Relaxed surfaces of MgGaCoO4 (Imma)

Miller indices refer to the conventional cell with roughly a = 5.7 Å, b = 5.8 Å, c = 8.2 Å. A slab's termination, or an adsorbate's site, needn't be the most stable one. Unless it was free, the lattice is the bulk crystal's, which may come from another functional.

A (001) slab with CO added as an adsorbate (CCo8Ga8Mg8O33), relaxed in r2SCAN with the first 20 atoms held:
58
Lattice="5.7137 5.7829 0 -5.7137 5.7829 0 0 0 22.4803" pbc="T T F"
O 1.591 1.763 5.785
O -1.333 7.1 5.78
O 3.995 7.415 5.811
O 1.59 5.796 5.988
Co 0.243 6.752 6.303
Co -0.043 1.677 6.367
Ga -2.732 7.39 6.923
Ga 2.686 7.281 7.012
O -0.019 0.302 7.663
O -0.015 3.028 7.685
Mg 1.471 4.529 7.726
Mg -1.436 4.475 7.927
O -0.031 5.958 7.919
O 0.006 8.978 7.908
O -2.907 3.1 8.035
O 2.903 3.144 7.982
Mg -4.318 4.547 7.955
Mg 4.324 4.541 7.959
O -2.853 5.885 8.043
O 2.904 5.894 8.205
Ga -0.024 1.651 8.966
Ga -0.004 7.52 8.982
Co 2.867 3.076 9.929
O 1.547 4.513 9.91
O 1.555 1.647 9.959
O -1.563 1.659 10.038
Co -2.892 3.067 10.004
O -1.562 4.505 9.958
O 4.158 4.541 9.993
O -4.154 4.553 9.979
Co -2.854 5.976 9.991
O -1.557 7.41 10.045
Co 2.86 5.954 10.059
O 1.542 7.397 10.088
Ga 0.013 4.547 10.972
Ga 0.005 10.409 11.046
O 2.802 2.999 11.788
O -2.862 3.006 11.94
O -2.888 6.042 11.931
Mg 1.39 1.656 12.006
O 2.9 5.986 12.028
O -0.002 0.315 12.097
Mg -1.407 1.658 12.06
O 0.031 8.855 12.088
Mg -1.464 7.432 12.217
Mg 1.435 7.36 12.181
O 0.008 3.193 12.287
O -0.015 5.896 12.275
Ga 3.012 4.367 13.002
Ga -2.989 4.531 13.023
Co 0.026 4.549 13.588
Co -0.252 9.7 13.677
O -1.585 8.718 14.011
O 1.679 4.453 14.191
O -1.605 4.662 14.173
O 1.325 10.102 14.184
C 1.613 7.391 14.611
O 1.742 7.369 15.727

A (001) slab with H2O added as an adsorbate (Co8Ga8H2Mg8O33), relaxed in r2SCAN with the first 20 atoms held:
59
Lattice="5.7137 5.7829 0 -5.7137 5.7829 0 0 0 22.4803" pbc="T T F"
O 1.591 1.763 5.785
O -1.333 7.1 5.78
O 3.995 7.415 5.811
O 1.59 5.796 5.988
Co 0.243 6.752 6.303
Co -0.043 1.677 6.367
Ga -2.732 7.39 6.923
Ga 2.686 7.281 7.012
O -0.019 0.302 7.663
O -0.015 3.028 7.685
Mg 1.471 4.529 7.726
Mg -1.436 4.475 7.927
O -0.031 5.958 7.919
O 0.006 8.978 7.908
O -2.907 3.1 8.035
O 2.903 3.144 7.982
Mg -4.318 4.547 7.955
Mg 4.324 4.541 7.959
O -2.853 5.885 8.043
O 2.904 5.894 8.205
Ga -0.03 1.653 8.965
Ga 0.001 7.52 8.985
Co 2.86 3.074 9.933
O 1.541 4.509 9.914
O 1.547 1.642 9.966
Co -2.888 3.069 10.006
O -1.557 4.506 9.96
O 4.152 4.539 9.989
O -4.152 4.558 9.977
Co -2.851 5.976 9.993
O -1.558 7.412 10.047
O -1.555 1.657 10.055
Co 2.857 5.954 10.056
O 1.543 7.401 10.094
Ga 0.012 4.54 10.989
Ga 0 10.413 11.026
O 2.792 2.991 11.803
O -2.855 3.021 11.923
O -2.891 6.042 11.939
Mg 1.382 1.644 12.009
O 2.901 5.978 11.987
O -0.004 0.281 12.149
Mg -1.42 1.652 12.101
O 0.025 8.869 12.083
Mg -1.456 7.436 12.21
Mg 1.45 7.372 12.221
O 0.021 3.196 12.323
O -0.021 5.897 12.279
Ga 2.979 4.385 12.984
Ga -3.019 4.524 13.022
Co -0.011 4.576 13.617
Co -0.273 9.78 13.63
O -1.559 8.773 14.022
O -1.638 4.638 14.186
O 1.695 4.604 14.216
O 1.843 7.247 14.234
O 1.309 10.094 14.206
H 1.793 6.304 14.547
H 1.642 7.893 14.92

A (001) slab with H2O added as an adsorbate (Co8Ga8H2Mg8O33), relaxed in r2SCAN with the first 20 atoms held:
59
Lattice="5.7137 5.7829 0 -5.7137 5.7829 0 0 0 22.4803" pbc="T T F"
O 1.591 1.763 5.785
O -1.333 7.1 5.78
O 3.995 7.415 5.811
O 1.59 5.796 5.988
Co 0.243 6.752 6.303
Co -0.043 1.677 6.367
Ga -2.732 7.39 6.923
Ga 2.686 7.281 7.012
O -0.019 0.302 7.663
O -0.015 3.028 7.685
Mg 1.471 4.529 7.726
Mg -1.436 4.475 7.927
O -0.031 5.958 7.919
O 0.006 8.978 7.908
O -2.907 3.1 8.035
O 2.903 3.144 7.982
Mg -4.318 4.547 7.955
Mg 4.324 4.541 7.959
O -2.853 5.885 8.043
O 2.904 5.894 8.205
Ga -0.024 1.653 8.968
Ga -0.001 7.52 8.983
Co 2.875 3.073 9.943
O 1.553 4.504 9.919
O 1.556 1.649 9.971
O -1.562 1.669 10.04
Co -2.896 3.071 9.998
O -1.56 4.504 9.958
O 4.157 4.542 9.993
O -4.161 4.558 9.977
Co -2.856 5.971 9.995
Co 2.86 5.963 10.047
O -1.556 7.402 10.049
O 1.54 7.404 10.086
Ga 0.013 4.531 10.981
Ga 0.002 10.427 11.052
O 2.834 2.985 11.833
O -2.87 3.021 11.913
O -2.905 6.024 11.945
Mg 1.388 1.649 12.016
O 2.899 6.011 11.956
O -0.024 0.324 12.108
Mg -1.418 1.684 12.089
O 0.012 8.867 12.081
Mg -1.442 7.369 12.205
Mg 1.444 7.378 12.217
O 0.034 3.193 12.316
O 0.004 5.881 12.271
Ga 3 4.44 12.929
Ga -3.05 4.501 13.028
Co 0.007 4.567 13.616
Co -0.349 9.561 13.718
O -1.349 8.319 14.099
O -1.638 4.568 14.157
O 1.754 4.609 14.205
O 1.883 7.204 14.233
O 1.205 10.112 14.158
H 1.835 6.226 14.473
H 1.645 7.764 14.977

A (001) slab with H2O added as an adsorbate (Co8Ga8H2Mg8O33), relaxed in r2SCAN with the first 20 atoms held:
59
Lattice="5.7137 5.7829 0 -5.7137 5.7829 0 0 0 22.4803" pbc="T T F"
O 1.591 1.763 5.785
O -1.333 7.1 5.78
O 3.995 7.415 5.811
O 1.59 5.796 5.988
Co 0.243 6.752 6.303
Co -0.043 1.677 6.367
Ga -2.732 7.39 6.923
Ga 2.686 7.281 7.012
O -0.019 0.302 7.663
O -0.015 3.028 7.685
Mg 1.471 4.529 7.726
Mg -1.436 4.475 7.927
O -0.031 5.958 7.919
O 0.006 8.978 7.908
O -2.907 3.1 8.035
O 2.903 3.144 7.982
Mg -4.318 4.547 7.955
Mg 4.324 4.541 7.959
O -2.853 5.885 8.043
O 2.904 5.894 8.205
Ga -0.031 1.653 8.964
Ga 0.001 7.519 8.985
Co 2.859 3.074 9.934
O 1.54 4.508 9.915
O 1.546 1.641 9.967
Co -2.887 3.068 10.006
O -1.557 4.505 9.96
O 4.152 4.539 9.988
O -4.152 4.558 9.976
Co -2.85 5.976 9.993
O -1.558 7.413 10.047
O -1.553 1.655 10.057
Co 2.857 5.953 10.056
O 1.543 7.401 10.094
Ga 0.011 4.538 10.991
Ga 0 10.409 11.022
O 2.788 2.993 11.804
O -2.854 3.021 11.921
O -2.889 6.044 11.94
Mg 1.381 1.643 12.009
O 2.901 5.975 11.987
Mg -1.421 1.649 12.105
O 0.026 8.87 12.084
O -0.001 0.27 12.16
Mg -1.458 7.443 12.211
Mg 1.45 7.369 12.214
O 0.018 3.192 12.325
O -0.022 5.899 12.278
Ga 2.97 4.384 12.994
Ga -3.015 4.525 13.02
Co -0.012 4.578 13.616
Co -0.267 9.8 13.622
O -1.572 8.814 14.02
O -1.64 4.637 14.188
O 1.683 4.612 14.22
O 1.851 7.29 14.225
O 1.321 10.08 14.211
H 1.779 6.379 14.597
H 1.682 7.995 14.863
